Relaxed structures from a DFT study of Mg on Si's site in SiC (P63mc)

They can include metastable forms and reference structures, such as a clean host or a free molecule. Learned potentials proposed many of the starting structures, and made any amorphous part.

A periodic cell (C200MgSi199, charge -2), relaxed in HSE06:
400
Lattice="15.3638 0 0 -7.6819 13.3055 0 0 0 20.1123" pbc="T T T"
Si 0 0 -0.002
Si 6.146 0 -0.001
Si 9.218 0 -0.001
Si -1.536 2.662 -0.001
Si 1.536 2.662 -0.001
Si 4.61 2.662 -0.001
Si 7.682 2.661 -0.001
Si 10.754 2.662 -0.001
Si -3.072 5.323 0.001
Si 0 5.322 0
Si 3.072 5.323 0.001
Si 6.145 5.321 -0.001
Si 9.218 5.321 -0.001
Si -4.608 7.983 -0.001
Si -1.536 7.983 0
Si 1.536 7.983 0
Si 4.608 7.983 -0.001
Si -6.145 10.644 -0.002
Si -3.072 10.644 -0.001
Si 0 10.643 0.001
Si 3.072 10.644 -0.001
Si 6.145 10.644 -0.002
C 0 0 1.883
C 3.072 -0.001 1.881
C 6.145 0 1.883
C 9.219 0 1.883
C 12.292 -0.001 1.881
C -1.535 2.661 1.883
C 1.535 2.661 1.883
C 4.609 2.661 1.883
C 7.682 2.661 1.882
C 10.755 2.661 1.883
C -3.072 5.323 1.885
C 0 5.322 1.886
C 3.072 5.323 1.885
C 6.145 5.323 1.883
C 9.218 5.323 1.883
C -4.608 7.984 1.883
C -1.536 7.983 1.886
C 1.536 7.983 1.886
C 4.608 7.984 1.883
C 7.682 7.985 1.881
C -6.146 10.644 1.883
C -3.073 10.643 1.883
C 0 10.643 1.885
C 3.073 10.643 1.883
C 6.146 10.644 1.883
Si 0 1.774 2.515
Si 3.072 1.773 2.513
Si 6.147 1.775 2.518
Si 9.217 1.775 2.518
Si 12.292 1.773 2.513
Si -1.537 4.435 2.517
Si 1.537 4.435 2.517
Si 4.609 4.435 2.516
Si 7.682 4.433 2.518
Si 10.755 4.435 2.516
Si -3.073 7.096 2.517
Si 0 7.096 2.517
Si 3.073 7.096 2.517
Si 6.146 7.097 2.513
Si 9.218 7.097 2.513
Si -4.609 9.757 2.515
Si -1.536 9.758 2.517
Si 1.536 9.758 2.517
Si 4.609 9.757 2.515
Si 7.682 9.757 2.514
Si -6.146 12.418 2.514
Si -3.074 12.418 2.513
Si 0 12.419 2.516
Si 3.074 12.418 2.513
Si 6.145 12.418 2.514
C 0 1.773 4.404
C 3.069 1.772 4.398
C 6.146 1.775 4.403
C 9.217 1.775 4.403
C 12.294 1.772 4.398
C -1.537 4.435 4.406
C 1.537 4.435 4.406
C 4.609 4.435 4.402
C 7.682 4.434 4.403
C 10.755 4.435 4.402
C -3.073 7.096 4.406
C 0 7.096 4.407
C 3.073 7.096 4.406
C 6.146 7.1 4.398
C 9.218 7.1 4.398
C -4.61 9.758 4.404
C -1.536 9.758 4.406
C 1.536 9.758 4.406
C 4.61 9.758 4.404
C 7.682 9.758 4.403
C -6.147 12.418 4.403
C -3.076 12.417 4.398
C 0 12.418 4.402
C 3.076 12.417 4.398
C 6.147 12.418 4.403
Si 0 0 5.029
Si 3.073 0 5.028
Si 6.142 0 5.027
Si 9.222 0 5.027
Si 12.291 0 5.028
Si 1.537 2.659 5.03
Si 4.608 2.658 5.027
Si 10.756 2.658 5.027
Si 13.827 2.659 5.03
Si 0 5.321 5.032
Si 3.076 5.32 5.033
Si 6.148 5.325 5.027
Si 9.216 5.325 5.027
Si 12.288 5.32 5.033
Si -1.537 7.984 5.032
Si 1.537 7.984 5.032
Si 4.611 7.984 5.03
Si 7.682 7.983 5.028
Si 10.753 7.984 5.03
Si -6.146 10.645 5.029
Si -3.074 10.646 5.03
Si 0 10.648 5.033
Si 3.074 10.646 5.03
Si 6.146 10.645 5.029
Si 7.682 2.661 5.052
C 0 -0.001 6.912
C -1.535 2.66 6.911
C 1.535 2.66 6.911
C 4.599 2.655 6.894
C 7.682 2.661 6.929
C 10.764 2.655 6.894
C 0 5.322 6.915
C 3.074 5.321 6.916
C 6.146 5.334 6.894
C 9.218 5.334 6.894
C 12.29 5.321 6.916
C -4.609 7.985 6.911
C -1.537 7.984 6.915
C 1.537 7.984 6.915
C 4.609 7.985 6.911
C 7.682 7.986 6.911
C -6.146 10.645 6.912
C -3.075 10.643 6.911
C 0 10.646 6.916
C 3.075 10.643 6.911
C 6.146 10.645 6.912
C -4.612 13.304 6.911
C -1.546 13.3 6.894
C 1.546 13.3 6.894
C 4.612 13.304 6.911
Si 1.537 0.887 7.543
Si 4.614 0.89 7.541
Si 10.75 0.89 7.541
Si 13.826 0.887 7.543
Si 0 3.545 7.545
Si -1.539 6.208 7.546
Si 1.539 6.208 7.546
Si 7.682 6.204 7.541
Si -3.075 8.872 7.545
Si 0 8.873 7.546
Si 3.075 8.872 7.545
Si 6.146 8.87 7.543
Si 9.218 8.87 7.543
Si -4.609 11.532 7.543
Si 4.609 11.532 7.543
Si 7.682 11.531 7.543
Si 7.682 0.864 7.558
Si 3.076 3.543 7.55
Si 12.288 3.543 7.55
Si 6.125 3.56 7.558
Si 9.239 3.56 7.558
Si 4.615 6.209 7.55
Si 10.749 6.209 7.55
Si -1.539 11.537 7.55
Si 1.539 11.537 7.55
C 7.682 0.689 9.362
C 1.534 0.885 9.435
C 4.608 0.887 9.43
C 10.755 0.887 9.43
C 13.83 0.885 9.435
C 0 3.547 9.435
C 3.035 3.543 9.438
C 12.328 3.543 9.438
C 5.974 3.647 9.362
C 9.39 3.647 9.362
C -1.534 6.211 9.436
C 1.534 6.211 9.436
C 4.595 6.244 9.438
C 7.682 6.21 9.43
C 10.769 6.244 9.438
C -3.074 8.871 9.435
C 0 8.868 9.436
C 3.074 8.871 9.435
C 6.146 8.874 9.435
C 9.217 8.874 9.435
C -4.613 11.53 9.435
C -1.559 11.502 9.438
C 1.559 11.502 9.438
C 4.613 11.53 9.435
C 7.682 11.531 9.434
Si 4.607 2.682 10.038
Mg 7.682 2.661 10.03
Si 10.756 2.682 10.038
Si 3.076 5.32 10.05
Si 6.126 5.313 10.038
Si 9.238 5.313 10.038
Si 12.288 5.32 10.05
Si 0 10.648 10.05
Si -1.519 13.293 10.038
Si 1.519 13.293 10.038
Si 0 -0.001 10.054
Si 3.081 0.005 10.051
Si 12.283 0.005 10.051
Si -1.527 2.661 10.055
Si 1.527 2.661 10.055
Si 0 5.321 10.053
Si -4.605 7.991 10.055
Si -1.537 7.984 10.053
Si 1.537 7.984 10.053
Si 4.605 7.991 10.055
Si 7.682 7.974 10.051
Si -6.146 10.645 10.054
Si -3.077 10.637 10.055
Si 3.077 10.637 10.055
Si 6.146 10.645 10.054
C 0 -0.001 11.943
C 3.073 0 11.942
C 6.144 0 11.941
C 9.219 0 11.941
C 12.291 0 11.942
C -1.534 2.659 11.945
C 1.533 2.659 11.945
C 4.608 2.66 11.941
C 10.755 2.66 11.941
C -3.073 5.322 11.942
C 0 5.322 11.942
C 3.073 5.322 11.942
C 6.146 5.323 11.941
C 9.218 5.323 11.941
C -4.61 7.987 11.945
C -1.537 7.984 11.942
C 1.537 7.984 11.942
C 4.61 7.987 11.945
C 7.682 7.983 11.942
C -6.146 10.645 11.943
C -3.076 10.643 11.945
C 0 10.645 11.942
C 3.076 10.643 11.945
C 6.146 10.645 11.943
C 7.682 2.661 12.128
Si 0 1.774 12.571
Si 3.081 1.778 12.565
Si 6.163 1.784 12.582
Si 9.201 1.784 12.582
Si 12.283 1.778 12.565
Si -1.539 4.434 12.566
Si 1.539 4.434 12.566
Si 4.618 4.43 12.563
Si 7.682 4.415 12.582
Si 10.746 4.43 12.563
Si -3.075 7.094 12.566
Si 0 7.096 12.566
Si 3.075 7.095 12.566
Si 6.146 7.087 12.565
Si 9.218 7.087 12.565
Si -4.609 9.757 12.571
Si -1.536 9.76 12.566
Si 1.536 9.76 12.566
Si 4.609 9.757 12.571
Si 7.682 9.754 12.567
Si -6.143 12.42 12.567
Si -3.065 12.424 12.565
Si 0 12.429 12.563
Si 3.065 12.424 12.565
Si 6.143 12.42 12.567
C 0 1.773 14.465
C 3.069 1.774 14.464
C 6.125 1.762 14.489
C 9.239 1.762 14.489
C 12.295 1.774 14.464
C -1.536 4.435 14.462
C 1.536 4.435 14.462
C 4.611 4.434 14.466
C 10.753 4.434 14.466
C 7.682 4.459 14.489
C -3.073 7.096 14.462
C 0 7.096 14.461
C 3.073 7.096 14.462
C 6.144 7.1 14.464
C 9.22 7.1 14.464
C -4.61 9.758 14.465
C -1.536 9.757 14.462
C 1.536 9.757 14.462
C 4.61 9.758 14.465
C 7.682 9.758 14.463
C -6.146 12.418 14.463
C -3.075 12.415 14.464
C 0 12.42 14.466
C 3.075 12.415 14.464
C 6.146 12.418 14.463
Si 0 0 15.08
Si 3.074 0.001 15.079
Si 6.142 0 15.088
Si 9.222 0 15.088
Si 12.29 0.001 15.079
Si -1.537 2.66 15.08
Si 1.537 2.66 15.08
Si 4.608 2.658 15.087
Si 7.682 2.661 15.059
Si 10.756 2.658 15.088
Si 0 5.322 15.079
Si 3.076 5.32 15.08
Si 6.148 5.325 15.088
Si 9.216 5.325 15.088
Si 12.287 5.32 15.08
Si -4.61 7.983 15.08
Si -1.537 7.984 15.079
Si 1.537 7.984 15.079
Si 4.61 7.983 15.08
Si 7.682 7.982 15.079
Si -6.146 10.645 15.08
Si -3.073 10.646 15.08
Si 0 10.649 15.08
Si 3.073 10.646 15.08
Si 6.146 10.645 15.081
C 0 0 16.969
C 3.073 0 16.97
C 12.291 0 16.97
C -1.536 2.662 16.97
C 1.536 2.662 16.97
C 4.605 2.663 16.977
C 7.682 2.661 16.966
C 10.759 2.663 16.977
C -3.072 5.323 16.971
C 0 5.323 16.969
C 3.071 5.323 16.97
C 6.141 5.325 16.977
C 9.222 5.325 16.977
C -4.608 7.983 16.97
C -1.536 7.983 16.969
C 1.536 7.983 16.969
C 4.608 7.983 16.97
C 7.682 7.983 16.97
C -6.146 10.644 16.969
C -3.072 10.644 16.97
C 0 10.643 16.971
C 3.072 10.644 16.97
C 6.146 10.644 16.97
C -1.537 13.301 16.977
C 1.537 13.301 16.977
Si 1.537 0.888 17.596
Si 4.61 0.888 17.598
Si 7.682 0.889 17.595
Si 10.754 0.888 17.598
Si 13.827 0.888 17.596
Si 0 3.548 17.596
Si 3.072 3.549 17.6
Si 6.147 3.547 17.595
Si 9.216 3.547 17.595
Si 12.291 3.549 17.6
Si -1.536 6.209 17.596
Si 1.536 6.209 17.596
Si 4.608 6.209 17.6
Si 7.682 6.208 17.598
Si 10.756 6.209 17.6
Si -3.073 8.87 17.596
Si 0 8.87 17.596
Si 3.073 8.87 17.596
Si 6.145 8.87 17.596
Si 9.218 8.87 17.596
Si -4.608 11.532 17.596
Si -1.536 11.531 17.6
Si 1.536 11.531 17.6
Si 4.608 11.532 17.596
Si 7.682 11.531 17.596
C 1.536 0.888 19.489
C 4.609 0.887 19.491
C 7.682 0.887 19.49
C 10.755 0.887 19.491
C 13.828 0.888 19.489
C 0 3.549 19.489
C 3.071 3.549 19.492
C 6.145 3.548 19.49
C 9.218 3.548 19.49
C 12.292 3.549 19.492
C -1.536 6.21 19.49
C 1.536 6.21 19.49
C 4.607 6.21 19.492
C 7.682 6.21 19.491
C 10.756 6.21 19.492
C -3.072 8.87 19.489
C 0 8.87 19.49
C 3.072 8.87 19.489
C 6.145 8.87 19.489
C 9.219 8.87 19.489
C -4.609 11.531 19.489
C -1.536 11.53 19.492
C 1.536 11.53 19.492
C 4.609 11.531 19.489
C 7.682 11.531 19.489
Si 3.073 0 20.11
Si 12.291 0 20.11
Si 7.682 7.983 20.11

A periodic cell (C200MgSi199, net moment 2 μB), relaxed in DD-r2SCAN (15.1% exact exchange):
400
Lattice="15.3472 0 0 -7.6736 13.291 0 0 0 20.0951" pbc="T T T"
Si 3.069 0 -0.001
Si 6.138 0 -0.001
Si 12.277 0.001 -0.002
Si -1.536 2.659 -0.001
Si 1.534 2.659 -0.001
Si 4.604 2.659 -0.002
Si 7.674 2.659 -0.001
Si 10.743 2.659 -0.001
Si -3.07 5.317 -0.001
Si -0.002 5.318 0
Si 3.068 5.317 -0.001
Si 6.139 5.317 -0.001
Si 9.209 5.318 0
Si -4.604 7.975 -0.001
Si -1.536 7.975 -0.001
Si 1.533 7.975 -0.001
Si 7.674 7.975 -0.001
Si -6.139 10.632 -0.001
Si -3.07 10.632 0
Si -0.001 10.632 -0.001
Si 3.069 10.633 -0.002
Si 6.138 10.633 -0.002
C 3.068 0 1.883
C 6.139 0 1.883
C 9.209 0 1.88
C 12.277 0 1.882
C 15.345 0 1.881
C -1.536 2.659 1.882
C 1.533 2.658 1.883
C 4.604 2.659 1.881
C 7.674 2.658 1.883
C 10.744 2.659 1.882
C -3.07 5.317 1.884
C -0.002 5.318 1.883
C 3.069 5.318 1.883
C 6.139 5.318 1.883
C 9.209 5.317 1.883
C -4.604 7.975 1.884
C -1.535 7.975 1.884
C 1.533 7.976 1.882
C 4.604 7.977 1.88
C 7.674 7.976 1.882
C -6.14 10.632 1.882
C -3.07 10.632 1.883
C 0 10.632 1.882
C 3.069 10.633 1.882
C 6.138 10.633 1.882
Si -0.003 1.771 2.507
Si 3.069 1.773 2.507
Si 6.138 1.773 2.507
Si 9.21 1.771 2.507
Si 12.277 1.772 2.51
Si -1.536 4.431 2.511
Si 1.533 4.431 2.508
Si 4.604 4.43 2.507
Si 7.674 4.431 2.508
Si 10.743 4.431 2.511
Si -3.07 7.089 2.512
Si -0.001 7.089 2.511
Si 3.069 7.091 2.507
Si 6.138 7.091 2.507
Si 9.208 7.089 2.511
Si -4.605 9.747 2.511
Si -1.535 9.747 2.511
Si 1.535 9.747 2.51
Si 4.604 9.748 2.51
Si 7.673 9.747 2.51
Si -6.142 12.404 2.507
Si -3.07 12.404 2.508
Si 0.002 12.404 2.507
Si 3.07 12.405 2.51
Si 6.138 12.405 2.51
C -0.005 1.77 4.395
C 3.069 1.773 4.398
C 6.138 1.773 4.398
C 9.212 1.77 4.395
C 12.277 1.772 4.4
C -1.535 4.43 4.402
C 1.533 4.431 4.397
C 4.604 4.431 4.398
C 7.674 4.431 4.397
C 10.743 4.43 4.402
C -3.07 7.089 4.402
C 0 7.089 4.402
C 3.069 7.094 4.395
C 6.138 7.094 4.395
C 9.208 7.089 4.402
C -4.605 9.747 4.402
C -1.535 9.747 4.402
C 1.535 9.748 4.4
C 4.604 9.749 4.4
C 7.672 9.748 4.4
C -6.144 12.403 4.395
C -3.07 12.405 4.397
C 0.004 12.403 4.395
C 3.07 12.405 4.4
C 6.137 12.405 4.4
Si 9.21 -0.001 5.019
Si 12.277 0 5.021
Si 15.344 -0.001 5.019
Si 1.529 2.656 5.009
Si 4.604 2.659 5.018
Si 7.679 2.656 5.009
Si 10.744 2.658 5.02
Si 13.811 2.658 5.02
Si -3.07 5.317 5.022
Si 0 5.317 5.021
Si 3.069 5.323 5.009
Si 6.138 5.323 5.009
Si 9.208 5.317 5.021
Si -4.605 7.975 5.022
Si -1.535 7.975 5.022
Si 1.535 7.977 5.02
Si 4.604 7.978 5.019
Si 7.673 7.977 5.02
Si -3.07 10.633 5.021
Si 0.001 10.633 5.02
Si 3.069 10.634 5.021
Si 6.138 10.634 5.021
Si 9.206 10.633 5.02
Si -4.61 13.288 5.009
Si -1.53 13.288 5.009
C 9.21 -0.001 6.904
C 12.277 0 6.906
C 15.344 -0.001 6.905
C 1.523 2.652 6.886
C 4.604 2.659 6.924
C 7.685 2.652 6.886
C 10.745 2.657 6.904
C 13.81 2.657 6.904
C -3.07 5.317 6.907
C 0 5.317 6.906
C 3.069 5.33 6.886
C 6.138 5.33 6.886
C 9.207 5.317 6.906
C -4.605 7.975 6.907
C -1.535 7.975 6.907
C 1.535 7.978 6.904
C 4.604 7.978 6.904
C 7.673 7.978 6.904
C -3.07 10.634 6.906
C 0.002 10.632 6.904
C 3.07 10.634 6.906
C 6.138 10.634 6.906
C 9.205 10.632 6.904
C -4.616 13.285 6.886
C -1.523 13.285 6.886
Si 1.532 0.885 7.527
Si 4.604 0.855 7.503
Si 7.675 0.885 7.527
Si 10.744 0.886 7.534
Si 13.811 0.886 7.534
Si -0.004 3.543 7.531
Si 9.212 3.543 7.531
Si 12.277 3.544 7.533
Si 3.042 3.561 7.503
Si 6.166 3.561 7.505
Si -1.535 6.203 7.535
Si 1.534 6.207 7.531
Si 4.604 6.205 7.527
Si 7.674 6.207 7.531
Si 10.743 6.203 7.535
Si -3.07 8.861 7.535
Si 0 8.861 7.533
Si 3.069 8.863 7.534
Si 6.138 8.863 7.534
Si 9.207 8.861 7.533
Si -4.608 11.517 7.531
Si -1.532 11.517 7.531
Si 1.536 11.519 7.534
Si 4.604 11.519 7.535
Si 7.672 11.519 7.534
C 4.604 0.662 9.337
C 2.875 3.657 9.337
C 6.33 3.655 9.337
C 1.529 0.883 9.422
C 7.678 0.884 9.422
C 10.745 0.884 9.426
C 13.809 0.884 9.426
C -0.023 3.546 9.423
C 9.231 3.546 9.423
C 12.278 3.546 9.424
C -1.537 6.204 9.426
C 1.522 6.223 9.423
C 4.604 6.209 9.421
C 7.686 6.223 9.423
C 10.744 6.204 9.426
C -3.07 8.859 9.426
C -0.002 8.861 9.424
C 3.07 8.865 9.426
C 6.138 8.865 9.426
C 9.209 8.861 9.424
C -4.615 11.499 9.423
C -1.524 11.499 9.423
C 1.538 11.518 9.426
C 4.604 11.519 9.426
C 7.67 11.518 9.426
Si -3.07 5.317 10.048
Si -0.004 5.319 10.049
Si 9.211 5.319 10.049
Si -4.604 7.975 10.048
Si -1.536 7.975 10.048
Si 4.604 7.981 10.049
Si -3.07 10.63 10.049
Si 3.071 10.635 10.049
Si 6.136 10.635 10.049
Si 1.54 13.288 10.049
Si 4.604 13.289 10.049
Si 7.667 13.288 10.05
Si 1.507 2.648 10.061
Si 7.699 2.65 10.059
Mg 4.604 2.659 10.056
Si 10.752 2.652 10.053
Si 13.802 2.652 10.053
Si 3.064 5.346 10.06
Si 6.144 5.344 10.059
Si 1.535 7.987 10.053
Si 7.673 7.987 10.053
Si 0.01 10.628 10.053
Si 9.197 10.628 10.053
Si -4.628 13.273 10.061
Si -1.512 13.273 10.061
C -0.001 0 11.933
C 3.067 0.002 11.939
C 6.14 0.002 11.939
C 9.208 0 11.933
C 12.277 0 11.933
C 1.535 2.656 11.939
C 7.672 2.656 11.938
C 10.744 2.657 11.934
C 13.811 2.657 11.934
C -3.07 5.316 11.932
C 0 5.316 11.932
C 3.071 5.317 11.939
C 6.136 5.317 11.938
C 9.207 5.316 11.932
C -4.605 7.975 11.932
C -1.535 7.975 11.932
C 1.535 7.977 11.934
C 4.604 7.976 11.933
C 7.672 7.977 11.934
C -3.07 10.634 11.932
C 0.002 10.633 11.934
C 3.069 10.634 11.933
C 6.138 10.633 11.933
C 9.206 10.633 11.934
C 4.603 2.658 12.104
Si 0.001 1.772 12.566
Si 3.084 1.781 12.591
Si 6.122 1.782 12.59
Si 9.206 1.772 12.566
Si 12.277 1.771 12.565
Si -1.535 4.43 12.561
Si 1.537 4.429 12.564
Si 4.604 4.412 12.59
Si 7.67 4.429 12.563
Si 10.742 4.43 12.561
Si -3.07 7.089 12.561
Si 0 7.089 12.561
Si 3.07 7.088 12.566
Si 6.137 7.087 12.566
Si 9.207 7.089 12.561
Si -4.605 9.748 12.561
Si -1.535 9.748 12.561
Si 1.535 9.748 12.565
Si 4.604 9.747 12.563
Si 7.672 9.748 12.565
Si -6.139 12.407 12.566
Si -3.07 12.408 12.564
Si -0.001 12.407 12.566
Si 3.069 12.405 12.563
Si 6.138 12.405 12.563
C -3.07 7.089 14.45
C -0.004 1.772 14.455
C 3.051 1.762 14.482
C 6.155 1.763 14.481
C 9.211 1.772 14.454
C 12.277 1.772 14.453
C -1.535 4.431 14.451
C 1.536 4.43 14.455
C 7.671 4.43 14.455
C 10.742 4.431 14.451
C 4.604 4.45 14.481
C 0 7.089 14.451
C 3.068 7.092 14.455
C 6.139 7.092 14.454
C 9.208 7.089 14.451
C -4.605 9.747 14.451
C -1.535 9.747 14.451
C 1.534 9.747 14.453
C 4.604 9.748 14.452
C 7.673 9.747 14.453
C -6.141 12.403 14.455
C -3.07 12.407 14.455
C 0.001 12.403 14.455
C 3.069 12.405 14.452
C 6.138 12.405 14.452
Si -0.001 0 15.074
Si 3.065 -0.001 15.083
Si 6.142 -0.001 15.083
Si 9.208 0 15.074
Si 12.277 0 15.073
Si -1.536 2.659 15.073
Si 1.531 2.656 15.083
Si 4.603 2.658 15.067
Si 7.676 2.656 15.083
Si 10.743 2.659 15.073
Si -3.07 5.317 15.071
Si 0.001 5.316 15.073
Si 3.07 5.32 15.083
Si 6.137 5.32 15.083
Si 9.206 5.316 15.072
Si -4.605 7.975 15.071
Si -1.535 7.975 15.071
Si 1.534 7.975 15.073
Si 4.604 7.975 15.074
Si 7.673 7.975 15.073
Si -6.14 10.633 15.073
Si -3.07 10.635 15.073
Si 0 10.633 15.073
Si 3.069 10.633 15.073
Si 6.138 10.633 15.073
C -0.001 0 16.957
C 9.208 0 16.957
C 12.277 0 16.956
C -1.536 2.659 16.957
C 1.53 2.661 16.965
C 4.604 2.659 16.959
C 7.677 2.661 16.965
C 10.743 2.659 16.957
C -3.07 5.317 16.955
C -0.002 5.317 16.957
C 3.065 5.319 16.965
C 6.142 5.319 16.965
C 9.209 5.317 16.957
C -4.604 7.975 16.955
C -1.536 7.975 16.955
C 1.533 7.975 16.957
C 4.604 7.975 16.957
C 7.674 7.975 16.957
C -6.139 10.632 16.957
C -3.07 10.632 16.957
C -0.001 10.632 16.957
C 3.069 10.633 16.956
C 6.138 10.633 16.956
C -4.605 13.287 16.965
C -1.535 13.287 16.965
Si 1.534 0.887 17.587
Si 4.604 0.887 17.586
Si 7.673 0.887 17.587
Si 10.743 0.887 17.584
Si 13.812 0.887 17.584
Si -0.002 3.546 17.588
Si 3.069 3.544 17.586
Si 6.138 3.544 17.586
Si 9.209 3.546 17.587
Si 12.277 3.545 17.584
Si -1.536 6.203 17.584
Si 1.532 6.203 17.587
Si 4.604 6.203 17.587
Si 7.675 6.203 17.587
Si 10.743 6.203 17.583
Si -3.07 8.861 17.584
Si -0.001 8.861 17.584
Si 3.068 8.861 17.584
Si 6.139 8.861 17.584
Si 9.208 8.861 17.584
Si -4.604 11.517 17.588
Si -1.536 11.518 17.587
Si 1.534 11.519 17.584
Si 4.604 11.519 17.584
Si 7.673 11.519 17.584
C 1.534 0.886 19.476
C 4.604 0.886 19.476
C 7.674 0.886 19.476
C 10.743 0.887 19.474
C 13.812 0.887 19.474
C -0.002 3.546 19.477
C 3.068 3.545 19.476
C 6.139 3.545 19.476
C 9.209 3.546 19.477
C 12.277 3.546 19.474
C -1.536 6.203 19.474
C 1.532 6.204 19.477
C 4.604 6.204 19.476
C 7.675 6.204 19.477
C 10.743 6.203 19.474
C -3.07 8.86 19.474
C -0.001 8.861 19.474
C 3.068 8.861 19.474
C 6.139 8.861 19.474
C 9.208 8.861 19.474
C -4.604 11.517 19.477
C -1.535 11.517 19.477
C 1.534 11.519 19.474
C 4.604 11.519 19.474
C 7.673 11.519 19.474
Si -0.001 0 20.093
Si 9.208 0 20.093
Si 4.604 7.976 20.093
